Relaxed structures: TeO2 on MoS2

In the stack, the two sheets are strained by up to about 3% to share a cell.

The stack (Mo13O32S26Te16), relaxed in r2SCAN+rVV10:
87
Lattice="11.6164 0 0 -6.1257 9.8699 0 0 0 24.1845" pbc="T T F"
S 6.695 0.254 7.005
S 3.542 1.016 7.006
S 0.392 1.772 7.009
S 8.854 2.534 7.002
S 5.702 3.293 7.005
S 2.547 4.051 7.008
S -0.603 4.817 7.006
S 7.863 5.571 7.006
S 4.704 6.329 7.001
S 1.556 7.093 7.008
S -1.591 7.848 7.01
S -4.746 8.606 7.001
S 3.721 9.368 7.007
Mo 6.481 6.823 8.549
Mo 8.467 0.755 8.555
Mo 5.317 1.511 8.553
Mo 2.164 2.271 8.562
Mo -0.989 3.032 8.553
Mo 7.475 3.789 8.554
Mo 4.32 4.546 8.555
Mo 1.172 5.311 8.557
Mo -1.982 6.068 8.561
Mo 3.33 7.586 8.555
Mo 0.182 8.347 8.563
Mo -2.973 9.103 8.553
Mo 5.494 9.862 8.556
S 6.696 0.265 10.105
S 3.545 1.012 10.107
S 0.389 1.777 10.109
S 8.855 2.539 10.1
S 5.703 3.291 10.11
S 2.546 4.055 10.113
S -0.601 4.812 10.103
S 7.859 5.569 10.111
S 4.703 6.326 10.095
S 1.562 7.091 10.115
S -1.597 7.853 10.109
S -4.746 8.601 10.094
S 3.72 9.367 10.11
O 8.668 1.52 13.219
O 2.33 1.828 13.218
O 4.239 3.998 13.213
O -2.099 4.286 13.211
O -0.206 6.464 13.207
O 5.083 6.767 13.24
O -4.627 8.937 13.247
O 0.648 9.214 13.227
Te 0.731 0.746 13.765
Te 4.159 2.066 13.753
Te 7.916 3.205 13.752
Te -0.273 4.535 13.751
Te 3.482 5.677 13.755
Te 6.913 7.004 13.765
Te -0.956 8.145 13.758
Te 2.475 9.461 13.762
O 6.392 2.162 14.85
O 4.074 0.222 14.853
O -0.361 2.686 14.851
O 1.958 4.631 14.851
O 6.823 5.155 14.852
O -2.481 7.093 14.855
O 2.384 7.618 14.856
O 4.701 9.563 14.858
O 8.162 0.115 15.539
O 1.404 0.65 15.543
O 3.728 2.588 15.532
O 8.586 3.113 15.531
O -0.707 5.054 15.531
O 4.15 5.579 15.535
O 6.477 7.519 15.545
O -0.286 8.043 15.538
Te 3.64 0.741 16.632
Te 7.062 2.067 16.63
Te -0.795 3.208 16.631
Te 2.628 4.534 16.631
Te 6.386 5.675 16.633
Te -1.808 7.001 16.634
Te 1.95 8.141 16.636
Te 5.373 9.469 16.636
O 5.463 0.99 17.178
O 10.748 1.28 17.179
O 1.027 3.457 17.178
O 6.314 3.745 17.178
O -3.409 5.923 17.18
O 1.878 6.213 17.18
O 3.772 8.391 17.18
O -2.557 8.682 17.178
